Relaxed surfaces of Rb2Zn3Mo6O16 (P-3m1)

Miller indices refer to the conventional cell with roughly a = 5.8 Å, c = 12.1 Å. A slab's termination, or an adsorbate's site, needn't be the most stable one. Unless it was free, the lattice is the bulk crystal's, which may come from another functional.

A (0001) slab (6 Mo, 16 O, 2 Rb and 3 Zn atoms), relaxed in r2SCAN:
27
Lattice="5.8061 0 0 -2.903 5.0282 0 0 0 27.6805" pbc="T T F"
Rb 0 3.352 8.157
O 2.903 0.063 10.051
O 1.506 2.483 10.051
O 4.3 2.483 10.051
O 0 0 10.234
Mo 1.635 0.944 11.215
Mo 4.171 0.944 11.215
Mo 2.903 3.141 11.215
O 0 1.541 12.394
O -1.569 4.258 12.394
O 1.569 4.258 12.394
O 2.903 1.676 12.677
Zn 0 3.352 13.05
Zn 0 0 13.84
Zn 2.903 1.676 14.631
O 0 3.352 15.003
O 1.334 0.77 15.287
O 4.472 0.77 15.287
O 2.903 3.488 15.287
Mo 0 1.887 16.465
Mo -1.268 4.084 16.465
Mo 1.268 4.084 16.465
O 0 0 17.447
O -1.397 2.545 17.63
O 1.397 2.545 17.63
O 0 4.966 17.63
Rb 2.903 1.676 19.523

A (10-11) slab (18 Mo, 48 O, 6 Rb and 9 Zn atoms), relaxed in r2SCAN:
81
Lattice="5.8061 0 0 2.903 13.0725 0 0 0 29.1717" pbc="T T F"
O 2.903 7.793 6.845
O 5.806 8.88 7.957
O 5.806 6.419 8.144
Mo 4.213 7.608 8.195
Mo 7.399 7.608 8.195
Rb 5.806 3.82 8.622
O 2.903 6.015 8.61
Zn 5.806 10.51 8.909
O 1.351 0.714 8.973
O 4.455 0.714 8.973
Zn 2.903 9.593 9.498
Mo 2.903 12.884 9.548
O 4.239 11.107 9.775
O 7.373 11.107 9.775
O 4.224 7.578 10.202
O 7.388 7.578 10.202
Rb 2.903 2.315 10.549
Mo 2.903 6.119 10.721
O 1.497 4.744 10.844
O 4.309 4.744 10.844
Zn 5.806 7.829 11.244
O 2.903 12.698 11.473
O 5.806 12.749 11.525
O 5.806 9.68 11.901
O 2.903 10.057 11.897
Mo 4.54 11.312 11.853
Mo 7.072 11.312 11.853
Mo 1.638 5.202 12.716
Mo 4.168 5.202 12.716
O 5.806 6.537 12.657
O 2.903 6.838 12.652
O 2.903 3.777 13.055
O 5.806 3.951 13.223
Zn 2.903 8.687 13.274
O 4.423 11.771 13.722
O 7.189 11.771 13.722
Rb 2.903 1.208 13.845
Mo 5.806 10.417 13.863
O 4.465 8.929 14.394
O 7.147 8.929 14.394
Zn 5.806 7.27 14.586
O 1.341 5.612 14.778
O 4.465 5.612 14.778
Rb 5.806 0.261 15.326
Mo 5.806 4.124 15.309
O 1.383 2.77 15.45
O 4.423 2.77 15.45
Zn 2.903 5.854 15.898
O 5.806 10.59 15.948
O 2.903 10.764 16.117
O 2.903 7.702 16.52
O 5.806 8.003 16.514
Mo 4.168 9.338 16.455
Mo 7.444 9.338 16.455
Mo 1.266 3.228 17.319
Mo 4.54 3.228 17.319
O 2.903 4.484 17.275
O 5.806 4.861 17.271
O 5.806 1.792 17.647
O 2.903 1.842 17.698
Zn 5.806 6.711 17.927
O 4.309 9.796 18.328
O 7.303 9.796 18.328
Mo 2.903 8.422 18.451
Rb 2.903 12.226 18.623
O 1.582 6.962 18.969
O 4.224 6.962 18.969
O 1.567 3.433 19.397
O 4.239 3.433 19.397
Mo 2.903 1.656 19.624
Zn 2.903 4.948 19.674
O 1.552 0.754 20.198
O 4.254 0.754 20.198
Zn 5.806 4.031 20.262
Rb 5.806 10.721 20.55
O 2.903 8.526 20.562
Mo 1.593 6.933 20.977
Mo 4.213 6.933 20.977
O 5.806 8.121 21.028
O 5.806 5.66 21.215
O 2.903 6.748 22.327

A (11-21) slab (24 Mo, 64 O, 8 Rb and 12 Zn atoms), relaxed in r2SCAN:
108
Lattice="10.0564 0 0 5.0282 12.411 0 0 0 27.123" pbc="T T F"
Rb 4.466 6.66 7.724
O 4.06 3.726 7.791
O 0.599 1.17 8.068
O 5.795 0.905 8.339
O 4.777 9.454 8.427
Mo 4.52 2.288 8.633
O 7.719 3.152 8.608
O 6.922 7.824 8.638
O 9.656 8.127 8.845
Mo 9.286 2.07 8.881
Mo 8.134 9.233 8.896
O 11.665 10.293 9.006
Zn 13.465 10.824 9.082
O 6.992 10.757 9.251
Zn 1.671 0.249 9.42
Zn 10.427 11.691 9.381
O 8.447 0.4 9.568
O 3.328 1.205 9.774
O 12.593 7.776 9.802
Mo 5.834 9.133 9.838
Mo 6.924 1.868 9.953
Rb 8.148 5.734 10.046
O 10.03 3.069 10.247
O 9.361 10.189 10.231
Mo 11.014 8.811 10.259
O 5.119 2.927 10.393
Rb 12.007 5.065 10.422
O 4.197 10.174 10.749
O 5.737 0.463 11.004
O 5.116 7.715 11.058
O 0.83 0.437 11.242
O 10.19 7.311 11.234
Mo 9.134 1.542 11.262
Mo 13.219 8.574 11.483
O 7.555 2.653 11.56
Mo 4.082 1.573 11.693
O 6.565 9.719 11.79
O 2.529 2.765 11.88
O 11.73 9.922 11.871
Zn 8.385 10.347 11.916
Zn 5.072 11.109 12.261
Zn 11.724 11.828 12.34
O 8.496 0.078 12.532
O 12.612 7.032 12.523
O 8.353 12.236 12.478
O 7.568 7.062 12.556
Mo 11.046 8.165 12.708
Mo 1.863 1.241 12.853
Mo 6.027 8.147 13.009
O 10.015 2.152 13.053
O 4.275 9.264 13.136
O 4.914 2.368 13.23
Rb 6.832 4.396 13.34
O 9.303 9.273 13.256
Rb 3.224 4.62 13.783
O 5.142 6.647 13.893
O 5.782 12.154 13.867
O 10.809 12.163 13.987
Mo 4.03 0.869 14.114
O 10.098 6.864 14.07
Mo 8.194 7.775 14.27
Mo 9.067 0.851 14.415
O 2.488 1.954 14.567
O 7.501 1.984 14.6
O 11.617 8.938 14.591
O 6.731 9.19 14.645
Zn 13.417 9.599 14.783
Zn 10.012 10.318 14.862
O 7.527 6.251 15.243
Zn 6.699 11.08 15.207
O 13.411 11.505 15.252
O 8.519 11.708 15.333
Mo 5.975 7.443 15.43
Mo 6.894 0.442 15.64
O 12.558 6.363 15.563
O 9.923 1.705 15.889
Mo 10.979 7.474 15.861
O 9.226 8.579 15.881
O 4.941 1.301 16.065
O 4.319 8.553 16.119
O 10.888 11.253 16.374
Rb 8.105 3.951 16.701
O 4.937 6.089 16.73
Mo 9.098 0.205 16.864
O 10.083 5.947 16.876
O 5.724 11.238 16.892
Rb 1.908 3.282 17.077
Mo 3.133 7.147 17.17
O 7.52 1.24 17.321
O 6.728 7.811 17.349
Mo 9.251 12.294 17.285
O 11.666 8.616 17.555
Zn 8.385 8.767 17.703
Zn 4.657 9.736 17.742
O 8.093 10.67 17.872
Zn 11.676 10.603 18.041
O 13.476 11.134 18.117
Mo 10.826 6.946 18.242
Mo 6.95 12.194 18.227
O 0.4 0.889 18.278
O 3.135 1.192 18.485
O 12.394 5.864 18.515
Mo 5.536 6.728 18.49
O 10.308 11.973 18.696
O 4.261 8.111 18.784
O 9.457 7.846 19.055
O 5.996 5.289 19.332
Rb 5.591 2.356 19.399

A (11-22) slab (30 Mo, 80 O, 10 Rb and 15 Zn atoms), relaxed in r2SCAN:
135
Lattice="10.0564 0 0 0 13.3909 0 0 0 29.481" pbc="T T F"
O 6.658 7.27 8.038
O 9.594 7.51 8.344
O 6.546 10.013 8.667
O 5.572 12.945 8.655
Rb 2.138 4.552 8.773
Rb 8.208 5.129 8.778
Mo 7.984 8.659 8.781
O 0.166 2.608 8.909
O 1.306 9.806 8.927
O 0.664 13.088 8.925
O 2.475 7.252 9.148
O 7.933 1.228 9.182
Zn 3.019 10.119 9.432
Mo 9.623 1.087 9.471
Zn 0.042 11.085 9.549
Mo 6.015 8.168 9.597
Mo 4.318 0.296 9.695
O 2.77 1.441 9.694
Zn 6.732 11.674 9.667
Mo 0.767 7.859 9.821
O 3.365 11.965 10.076
O 9.272 9.178 10.207
O 8.551 12.116 10.244
O 0.167 6.111 10.402
O 4.254 9.102 10.379
O 5.068 6.496 10.545
Mo 1.975 13.313 10.79
Mo 3.146 7.333 11.012
O 5.097 0.964 11.226
O 10.054 0.951 11.279
O 0.861 11.765 11.406
O 2.534 5.621 11.513
O 1.653 8.628 11.611
O 5.83 11.588 11.556
Rb 7.1 2.895 11.673
O 7.547 5.632 11.735
O 6.502 8.392 11.653
Zn 8.33 8.923 11.871
Mo 4.126 12.682 11.919
Rb 3.331 3.163 12.05
Mo 0.975 6.732 12.067
Zn 5.006 9.682 12.185
Mo 9.036 12.532 12.157
Mo 5.993 6.573 12.418
O 2.614 0.489 12.452
Zn 1.641 10.345 12.497
O 7.555 0.277 12.563
O 4.231 7.742 12.715
O 8.36 10.683 12.696
O 3.447 11.007 12.808
O 9.303 7.639 12.903
O 5.126 4.924 12.997
O 0.028 5.122 13.143
Mo 6.89 11.994 13.314
Mo 8.201 5.989 13.546
O 5.026 12.885 13.764
O 9.984 13.028 13.808
O 5.766 10.371 13.994
O 1.551 7.053 14.103
O 7.534 4.296 14.225
O 6.724 7.28 14.222
O 0.763 10.268 14.197
O 2.496 4.264 14.389
Zn 3.348 7.659 14.418
Mo 9.092 11.448 14.473
Mo 5.997 5.404 14.648
Rb 1.702 1.544 14.715
Zn 0 8.356 14.74
Rb 8.355 1.777 14.766
Mo 4.059 11.308 14.833
Mo 0.965 5.265 15.008
Zn 6.708 9.053 15.063
O 7.56 12.448 15.092
O 9.294 6.445 15.284
O 3.332 9.432 15.259
O 2.522 12.416 15.256
O 8.505 9.659 15.378
O 4.291 6.342 15.487
O 0.073 3.684 15.673
O 5.031 3.827 15.717
Mo 1.855 10.723 15.935
Mo 3.167 4.718 16.167
O 10.029 11.59 16.338
O 4.931 11.788 16.484
O 0.754 9.074 16.578
O 6.609 5.705 16.673
O 1.697 6.029 16.785
O 5.825 8.97 16.766
O 2.501 3.045 16.918
O 7.442 2.833 17.029
Zn 8.416 6.367 16.984
Mo 4.063 10.139 17.063
Mo 1.021 4.18 17.324
Zn 5.051 7.03 17.296
Rb 6.726 0.159 17.431
Mo 9.082 9.981 17.414
Mo 5.93 4.03 17.562
Zn 1.727 7.789 17.61
O 2.509 11.08 17.746
Rb 2.956 0.426 17.808
O 3.554 8.32 17.828
O 4.226 5.124 17.925
O 8.403 8.084 17.87
O 7.523 11.091 17.968
O 9.195 4.947 18.075
O 0.003 2.371 18.202
O 4.959 2.357 18.255
Mo 6.91 9.379 18.469
Mo 8.081 3.399 18.691
O 4.988 10.217 18.936
O 5.802 7.61 19.102
O 9.889 10.601 19.079
O 1.505 4.596 19.237
O 0.784 7.534 19.274
O 6.692 4.747 19.405
Mo 9.289 8.853 19.66
O 7.286 1.881 19.787
Mo 5.739 3.025 19.786
Zn 3.325 5.039 19.814
Zn 10.015 5.627 19.931
Mo 4.042 8.545 19.884
Mo 0.433 2.235 20.01
Zn 7.037 6.593 20.049
O 2.124 2.093 20.299
O 7.581 9.461 20.333
O 9.89 0.713 20.571
O 9.393 3.625 20.556
O 8.751 6.906 20.554
Mo 2.072 8.053 20.7
Rb 1.849 11.583 20.703
Rb 7.918 12.16 20.708
O 4.485 3.768 20.826
O 3.51 6.7 20.814
O 0.462 9.203 21.137
O 3.399 9.442 21.443

A (20-21) slab (30 Mo, 80 O, 10 Rb and 15 Zn atoms), relaxed in r2SCAN with the first 48 atoms held:
135
Lattice="5.8061 0 0 2.903 24.6517 0 0 0 27.7668" pbc="T T F"
O 4.412 19.387 11.691
O 7.2 19.387 11.691
O 2.903 0.076 11.776
O 2.903 24.423 11.85
O 1.568 12.36 11.974
O 4.238 12.36 11.974
Rb 5.806 16.896 11.994
Zn 2.903 10.787 12.433
Rb 5.806 4.679 12.872
O 1.568 9.215 12.893
O 4.238 9.215 12.893
O 5.806 21.804 13.016
O 2.903 21.499 13.091
O 1.394 2.188 13.176
O 4.412 2.188 13.176
O 2.903 14.307 13.166
O 5.806 14.494 13.273
Mo 4.537 20.224 13.436
Mo 7.075 20.224 13.436
Zn 5.806 23.716 13.415
Mo 5.806 0.903 13.583
Mo 2.903 7.834 13.745
Zn 5.806 9.672 13.913
Mo 4.537 13.164 13.892
Mo 7.075 13.164 13.892
O 5.806 18.894 14.054
O 1.509 6.548 14.152
O 4.297 6.548 14.152
O 2.903 11.889 14.237
O 2.903 19.081 14.161
O 5.806 11.584 14.311
O 4.238 24.173 14.435
O 7.374 24.173 14.435
Rb 2.903 4.057 14.455
Zn 2.903 22.601 14.894
Rb 5.806 16.492 15.334
O 4.238 21.028 15.354
O 7.374 21.028 15.354
O 2.903 8.965 15.477
O 5.806 1.468 15.628
O 5.806 8.661 15.552
O 4.412 14.002 15.637
O 7.2 14.002 15.637
O 2.903 1.655 15.735
Mo 1.634 7.385 15.897
Mo 4.172 7.385 15.897
Zn 2.903 10.877 15.876
Mo 2.903 19.647 16.206
Rb 2.903 7.929 6.989
O 2.903 22.97 7.894
O 1.374 9.994 7.981
O 4.432 9.994 7.981
O 2.903 14.98 8.027
O 1.534 2.996 8.085
O 4.272 2.996 8.085
O 5.806 22.638 8.124
O 5.806 15.246 8.517
Zn 5.806 0.056 8.599
O 2.903 20.033 8.724
Mo 4.137 21.524 8.658
Mo 7.475 21.524 8.658
Mo 2.903 2.303 8.85
Mo 5.806 9.061 8.826
Zn 2.903 10.668 8.904
Mo 4.276 14.176 9.135
Mo 7.336 14.176 9.135
Rb 5.806 5.119 9.229
O 1.367 7.566 9.215
O 4.439 7.566 9.215
O 5.806 20.288 9.208
O 5.806 12.888 9.283
O 2.903 12.599 9.369
O 1.567 0.633 9.497
O 4.239 0.633 9.497
Rb 2.903 17.591 9.658
Zn 5.806 23.786 9.763
O 4.467 22.115 10.483
O 7.145 22.115 10.483
O 2.903 9.672 10.638
O 5.806 9.98 10.591
O 4.232 15.186 10.679
O 7.38 15.186 10.679
O 2.903 2.585 10.774
O 5.806 2.679 10.816
Zn 5.806 11.863 10.949
Mo 1.274 8.362 10.95
Mo 4.532 8.362 10.95
Mo 2.903 13.721 11.135
Mo 5.806 20.666 11.294
Mo 1.262 1.347 11.443
Mo 4.544 1.347 11.443
Zn 2.903 22.537 11.524
O 5.806 7.048 11.598
O 2.903 7.23 11.757
Mo 5.806 12.719 16.034
Mo 1.62 0.345 16.372
Mo 4.186 0.345 16.372
Zn 5.806 21.501 16.356
O 2.903 6.039 16.499
O 5.806 6.133 16.542
O 4.23 18.197 16.665
O 7.382 18.197 16.665
O 5.806 23.396 16.74
O 2.903 23.711 16.71
O 1.328 11.28 16.869
O 4.478 11.28 16.869
Rb 2.903 15.732 17.615
Zn 5.806 9.495 17.651
Rb 2.903 3.648 17.806
O 1.338 8.01 17.885
O 4.468 8.01 17.885
O 2.903 20.779 17.967
O 1.526 1.169 18.127
O 4.28 1.169 18.127
O 5.806 20.543 18.08
O 5.806 13.088 18.16
Mo 4.262 19.199 18.22
Mo 7.35 19.199 18.22
Mo 5.806 6.269 18.484
Zn 2.903 22.735 18.455
Mo 5.806 24.402 18.456
Zn 2.903 8.642 18.733
Mo 1.665 11.848 18.682
Mo 4.141 11.848 18.682
O 2.903 13.342 18.678
O 5.806 18.149 18.807
O 1.358 5.451 19.185
O 4.448 5.451 19.185
O 5.806 10.72 19.214
O 2.903 18.334 19.282
O 4.504 23.238 19.338
O 7.108 23.238 19.338
O 2.903 10.392 19.421
Rb 5.806 2.726 19.818
Zn 5.806 21.834 19.923

A (10-10) slab (18 Mo, 48 O, 6 Rb and 9 Zn atoms), relaxed in r2SCAN with the first 36 atoms held:
81
Lattice="5.8061 0 0 0 12.0667 0 0 0 30.9846" pbc="T T F"
O 1.568 1.446 12.208
O 4.238 1.446 12.208
O 0 8.267 12.912
Zn 2.903 0 12.978
O 2.903 3.595 12.978
O 0 3.8 13.045
O 2.903 8.472 12.978
O 1.568 10.621 13.749
O 4.238 10.621 13.749
Mo 1.269 2.624 13.921
Mo 4.537 2.624 13.921
O 2.903 1.446 14.519
O 0 1.163 14.654
Rb 0 6.176 14.654
Zn 0 11.276 14.654
Mo 2.903 9.443 14.865
O 1.394 3.8 15.459
O 4.412 3.8 15.459
O 1.509 8.267 15.526
O 4.297 8.267 15.526
Mo 0 2.624 16.12
Zn 2.903 0.79 16.33
Rb 2.903 5.89 16.33
O 2.903 10.904 16.33
O 0 10.621 16.465
Mo 1.634 9.443 17.063
Mo 4.172 9.443 17.063
O 1.335 1.446 17.236
O 4.471 1.446 17.236
O 2.903 8.267 17.94
Zn 0 0 18.006
O 0 3.595 18.006
O 0 8.472 18.006
O 2.903 3.8 18.073
O 1.335 10.621 18.777
O 4.471 10.621 18.777
O 2.903 3.31 7.827
O 0 3.686 8.276
O 1.37 10.456 8.768
O 4.436 10.456 8.768
Rb 2.903 6.498 8.927
Mo 1.531 2.737 9.067
Mo 4.275 2.737 9.067
O 0 1.493 9.451
Zn 2.903 11.28 9.536
O 2.903 1.211 9.574
Mo 0 9.743 9.697
O 1.593 4.019 10.391
O 4.213 4.019 10.391
O 1.384 8.339 10.47
O 4.422 8.339 10.47
Mo 2.903 2.643 11.115
Zn 0 0.81 11.285
Rb 0 5.989 11.274
O 0 10.934 11.275
O 2.903 10.641 11.431
Mo 1.277 9.418 12.005
Mo 4.529 9.418 12.005
Mo 1.617 2.63 18.94
Mo 4.189 2.63 18.94
O 2.903 1.135 19.63
O 0 1.441 19.555
Rb 2.903 6.094 19.653
Zn 2.903 11.271 19.659
Mo 0 9.425 19.848
O 1.52 3.771 20.526
O 4.286 3.771 20.526
O 1.316 8.057 20.571
O 4.49 8.057 20.571
Mo 2.903 2.486 21.091
Zn 0 0.816 21.437
O 0 10.84 21.42
O 2.903 10.639 21.571
Mo 1.351 9.313 21.918
Mo 4.455 9.313 21.918
Rb 0 5.682 22.019
O 1.602 1.465 22.21
O 4.204 1.465 22.21
O 2.903 8.384 22.691
Zn 2.903 0.192 22.886
O 0 8.622 23.113

A (10-12) slab (18 Mo, 48 O, 6 Rb and 9 Zn atoms), relaxed in r2SCAN:
81
Lattice="5.8061 0 0 0 15.7079 0 0 0 27.2862" pbc="T T F"
O 0 0.146 7.99
O 2.903 15.606 7.976
O 2.903 2.706 8.066
Rb 2.903 5.925 8.199
O 0 2.591 8.421
Mo 1.558 1.36 8.516
Mo 4.248 1.36 8.516
Zn 0 14.329 9.131
O 1.522 8.085 9.262
O 4.284 8.085 9.262
O 1.634 10.94 9.475
O 4.173 10.94 9.475
Mo 2.903 9.417 9.66
Zn 2.903 12.392 9.879
Mo 2.903 15.66 10.034
O 1.58 14.027 10.092
O 4.226 14.027 10.092
O 1.533 1.417 10.36
O 4.273 1.417 10.36
Zn 0 10.818 10.397
O 2.903 6.44 11.038
Rb 2.903 3.818 11.066
Mo 1.617 7.894 11.185
Mo 4.189 7.894 11.185
O 0 6.532 11.288
O 0 9.178 11.522
O 2.903 9.466 11.657
O 0 12.268 11.856
O 2.903 12.596 11.954
O 2.903 15.185 12.1
Mo 1.272 13.854 12.225
Mo 4.534 13.854 12.225
O 0 15.325 12.221
Rb 0 2.405 12.337
Zn 2.903 10.935 12.925
O 1.392 4.722 13.142
O 4.414 4.722 13.142
O 1.333 7.666 13.264
O 4.473 7.666 13.264
Mo 0 6.077 13.375
Zn 0 9.27 13.643
Mo 0 12.462 13.911
O 1.333 10.873 14.022
O 4.473 10.873 14.022
O 1.392 13.818 14.144
O 4.414 13.818 14.144
Zn 2.903 7.605 14.361
Rb 0 0.427 14.949
O 0 3.214 15.065
Mo 1.272 4.685 15.061
Mo 4.534 4.685 15.061
O 2.903 3.354 15.186
O 2.903 5.944 15.332
O 0 6.272 15.431
O 2.903 9.074 15.629
O 0 9.361 15.764
O 0 12.007 15.998
Mo 1.617 10.645 16.101
Mo 4.189 10.645 16.101
O 2.903 12.099 16.248
Rb 2.903 14.721 16.221
O 1.533 1.415 16.926
O 4.273 1.415 16.926
Zn 0 7.722 16.889
O 1.58 4.512 17.194
O 4.226 4.512 17.194
Mo 2.903 2.88 17.252
Zn 2.903 6.147 17.407
Mo 2.903 9.122 17.626
O 1.634 7.6 17.811
O 4.173 7.6 17.811
O 1.522 10.454 18.024
O 4.284 10.454 18.024
Zn 0 4.21 18.155
Mo 1.558 1.471 18.77
Mo 4.248 1.471 18.77
O 0 0.24 18.866
Rb 2.903 12.615 19.087
O 2.903 0.125 19.22
O 0 2.685 19.296
O 2.903 2.934 19.31

A (10-10) slab (18 Mo, 48 O, 6 Rb and 9 Zn atoms), relaxed in r2SCAN with the first 34 atoms held:
81
Lattice="5.8061 0 0 0 12.0667 0 0 0 30.9179" pbc="T T F"
O 1.568 1.446 12.208
O 4.238 1.446 12.208
O 0 8.267 12.912
Zn 2.903 0 12.978
O 2.903 3.595 12.978
O 0 3.8 13.045
O 2.903 8.472 12.978
O 1.568 10.621 13.749
O 4.238 10.621 13.749
Mo 1.269 2.624 13.921
Mo 4.537 2.624 13.921
O 2.903 1.446 14.519
O 0 1.163 14.654
Rb 0 6.176 14.654
Zn 0 11.276 14.654
Mo 2.903 9.443 14.865
O 1.394 3.8 15.459
O 4.412 3.8 15.459
O 1.509 8.267 15.526
O 4.297 8.267 15.526
Mo 0 2.624 16.12
Zn 2.903 0.79 16.33
Rb 2.903 5.89 16.33
O 2.903 10.904 16.33
O 0 10.621 16.465
Mo 1.634 9.443 17.063
Mo 4.172 9.443 17.063
O 1.335 1.446 17.236
O 4.471 1.446 17.236
O 2.903 8.267 17.94
Zn 0 0 18.006
O 0 3.595 18.006
O 0 8.472 18.006
O 2.903 3.8 18.073
O 2.903 3.491 7.863
O 0 3.631 8.258
O 0 7.622 8.482
Rb 2.903 6.58 8.574
O 1.269 10.387 8.577
O 4.537 10.387 8.577
Zn 0 11.769 8.667
Mo 1.576 2.766 9.061
Mo 4.23 2.766 9.061
O 0 1.413 9.398
Mo 0 9.053 9.439
O 2.903 1.237 9.522
Zn 2.903 10.681 9.529
O 1.564 3.976 10.433
O 4.242 3.976 10.433
O 1.608 8.599 10.382
O 4.198 8.599 10.382
Mo 2.903 2.618 11.14
O 0 10.852 11.13
Rb 0 5.967 11.242
Zn 0 0.68 11.425
O 2.903 10.692 11.461
Mo 1.254 9.473 12.09
Mo 4.552 9.473 12.09
O 1.349 10.59 18.779
O 4.457 10.59 18.779
Mo 1.628 2.645 18.979
Mo 4.178 2.645 18.979
O 0 1.407 19.546
O 2.903 1.133 19.657
Zn 2.903 11.304 19.692
Rb 2.903 6.044 19.78
Mo 0 9.438 19.853
O 1.533 3.768 20.517
O 4.273 3.768 20.517
O 1.377 8.121 20.633
O 4.429 8.121 20.633
Mo 2.903 2.399 21.2
O 0 10.917 21.386
Zn 0 0.864 21.463
O 2.903 10.649 21.554
Mo 1.365 9.435 21.883
Mo 4.441 9.435 21.883
O 1.535 1.661 22.236
O 4.271 1.661 22.236
Rb 0 3.957 22.753
O 0 8.92 23.18

A (01-11) slab (18 Mo, 48 O, 6 Rb and 9 Zn atoms), relaxed in r2SCAN with the first 29 atoms held:
81
Lattice="5.8061 0 0 -2.903 13.0725 0 0 0 29.7846" pbc="T T F"
Zn 0 1.849 12.552
Mo 0 5.565 12.591
Mo 2.903 0.237 13.452
Zn 2.903 3.953 13.491
O 2.903 7.401 13.942
O 0 7.186 13.959
O 1.335 4.906 14.075
O 4.471 4.906 14.075
O 2.903 2.15 14.242
O 0 1.941 14.476
Rb 2.903 10.214 14.514
O -1.394 12.479 14.514
O 1.394 12.479 14.514
Mo 1.634 6.653 15.203
Mo 4.172 6.653 15.203
Zn 0 3.868 15.342
Mo 1.634 1.083 15.481
Mo 4.172 1.083 15.481
O 0 5.796 16.209
O -1.509 8.33 16.17
O 1.509 8.33 16.17
Rb 0 10.595 16.171
O 2.903 5.586 16.442
O 1.335 2.83 16.61
O 4.471 2.83 16.61
O 2.903 0.335 16.742
O 0 0.55 16.725
Zn 2.903 3.783 17.193
Mo 2.903 7.499 17.233
Zn 0 1.668 8.156
Mo 2.903 3.954 8.526
Mo 2.903 12.023 8.777
O 1.423 2.923 9.046
O 4.383 2.923 9.046
O 0 5.514 9.214
O 2.903 5.669 9.288
Rb 0 8.314 9.305
O -1.49 10.928 9.362
O 1.49 10.928 9.362
O 2.903 0.171 9.907
O 0 0.573 9.925
Mo 1.268 4.742 10.473
Mo 4.538 4.742 10.473
Zn 2.903 1.951 10.689
Mo -1.609 12.342 10.834
Mo 1.609 12.342 10.834
O 2.903 3.777 11.509
O -1.351 6.395 11.487
O 1.351 6.395 11.487
Rb 2.903 8.593 11.492
O 0 3.643 11.713
O 2.903 11.342 11.92
O 1.566 0.886 12.036
O 4.24 0.886 12.036
O 0 11.669 11.986
Mo 0 2.155 18.092
Zn 0 5.934 18.146
O 2.903 9.17 18.539
O 0 9.357 18.545
O 1.563 6.896 18.679
O 4.243 6.896 18.679
O 0 4.027 18.827
O 1.431 1.491 19.031
O 4.375 1.491 19.031
O 2.903 3.856 19.111
Rb 0 12.304 19.277
Mo -1.335 8.841 19.895
Mo 1.335 8.841 19.895
Zn 2.903 5.943 20.025
Mo 1.301 3.142 20.282
Mo 4.505 3.142 20.282
O -1.498 10.331 20.727
O 1.498 10.331 20.727
O 2.903 7.873 20.762
O 0 7.815 20.997
O 1.48 4.862 21.059
O 4.326 4.862 21.059
O 2.903 2.402 21.223
Zn 0 5.984 21.258
O 0 2.267 21.474
Rb 2.903 12.617 21.823

A (02-21) slab (30 Mo, 80 O, 10 Rb and 15 Zn atoms), relaxed in r2SCAN with the first 62 atoms held:
135
Lattice="5.8061 0 0 -2.903 24.6517 0 0 0 29.6726" pbc="T T F"
O 1.568 11.58 12.194
O 4.238 11.58 12.194
O 2.903 24.197 12.202
O 2.903 14.569 12.358
O 0 23.947 12.392
O 0 14.319 12.548
O 1.568 2.284 12.556
O 4.238 2.284 12.556
O -1.394 17.065 12.798
O 1.394 17.065 12.798
O 2.903 4.545 12.872
O 0 4.759 12.896
Zn 0 12.407 12.946
Rb 2.903 19.289 13.225
Mo -1.634 22.916 13.218
Mo 1.634 22.916 13.218
Mo 2.903 10.654 13.527
Zn 2.903 1.026 13.606
Mo 0 16.049 13.685
Mo 1.269 3.787 13.994
Mo 4.537 3.787 13.994
Rb 0 7.414 13.987
Zn 2.903 14.296 14.265
O 2.903 21.944 14.315
O 0 22.158 14.339
O 1.509 9.638 14.413
O 4.297 9.638 14.413
O 2.903 12.384 14.663
O -1.335 24.419 14.655
O 1.335 24.419 14.655
O 2.903 2.756 14.82
O 0 12.134 14.853
O 0 2.506 15.009
O -1.335 15.123 15.018
O 1.335 15.123 15.018
O 1.394 5.252 15.259
O 4.412 5.252 15.259
O 0 17.383 15.334
Zn 0 0.594 15.408
O 2.903 17.598 15.357
Rb 2.903 7.476 15.686
Mo 1.634 11.103 15.679
Mo 4.172 11.103 15.679
Mo 0 23.493 15.988
Mo 0 4.235 16.146
Zn 0 13.864 16.067
Rb 2.903 20.253 16.448
Mo -1.634 16.626 16.455
Mo 1.634 16.626 16.455
Zn 2.903 2.483 16.726
O 2.903 10.131 16.777
O 0 10.345 16.8
O -1.394 22.477 16.875
O 1.394 22.477 16.875
O 2.903 0.571 17.125
O -1.335 12.606 17.116
O 1.335 12.606 17.116
O 0 0.321 17.314
O 0 15.594 17.281
O 1.335 3.31 17.479
O 4.471 3.31 17.479
O 2.903 15.345 17.471
O 2.903 3.193 7.898
O 0 3.627 8.245
Rb 2.903 6.215 8.356
Mo 0 9.627 8.768
Mo 1.532 2.858 9.231
Mo 4.274 2.858 9.231
O 1.436 8.61 9.347
O 4.37 8.61 9.347
O 0 11.381 9.682
Zn 0 13.316 9.665
O -1.546 23.243 9.807
O 1.546 23.243 9.807
O 0 1.739 9.873
O 2.903 11.025 9.962
O 2.903 1.487 10.056
O -1.541 14.114 10.149
O 1.541 14.114 10.149
O 1.587 4.399 10.247
O 4.219 4.399 10.247
O 0 16.489 10.384
Zn 0 24.144 10.416
Rb 0 6.485 10.77
Mo 1.316 10.118 10.803
Mo 4.491 10.118 10.803
Zn 2.903 12.933 10.822
O 2.903 16.478 10.768
Rb 0 19.254 10.921
Mo 2.903 22.727 10.882
Mo 2.903 3.213 11.254
Mo -1.319 15.605 11.511
Mo 1.319 15.605 11.511
Zn 0 1.439 11.816
O 0 9.085 11.836
O 2.903 9.301 11.905
O -1.519 21.545 11.925
O 1.519 21.545 11.925
O 0 5.593 17.783
O 2.903 5.802 17.842
Zn 2.903 13.435 17.8
O -1.513 18.087 17.766
O 1.513 18.087 17.766
Mo -1.326 23.948 18.156
Mo 1.326 23.948 18.156
Mo 0 11.645 18.414
Mo 2.903 17.019 18.565
Rb 0 20.499 18.643
Zn 0 1.968 18.851
Mo 1.586 4.763 18.867
Mo 4.22 4.763 18.867
Rb 2.903 8.345 18.888
O 2.903 23.05 18.897
Zn 0 15.385 19.24
O 0 23.094 19.304
O 1.309 10.428 19.385
O 4.497 10.428 19.385
O 1.355 0.779 19.526
O 4.451 0.779 19.526
O 0 3.864 19.721
O 0 13.352 19.698
O 2.903 13.197 19.896
O -1.583 16.193 19.915
O 1.583 16.193 19.915
Zn 2.903 1.562 20.006
O 2.903 3.494 19.981
O 1.473 6.268 20.338
O 4.333 6.268 20.338
Mo -1.358 11.93 20.458
Mo 1.358 11.93 20.458
Zn 2.903 15.007 20.502
Mo 2.903 5.237 20.907
Rb 0 8.535 21.273
O 2.903 11.191 21.443
O 0 11.488 21.759
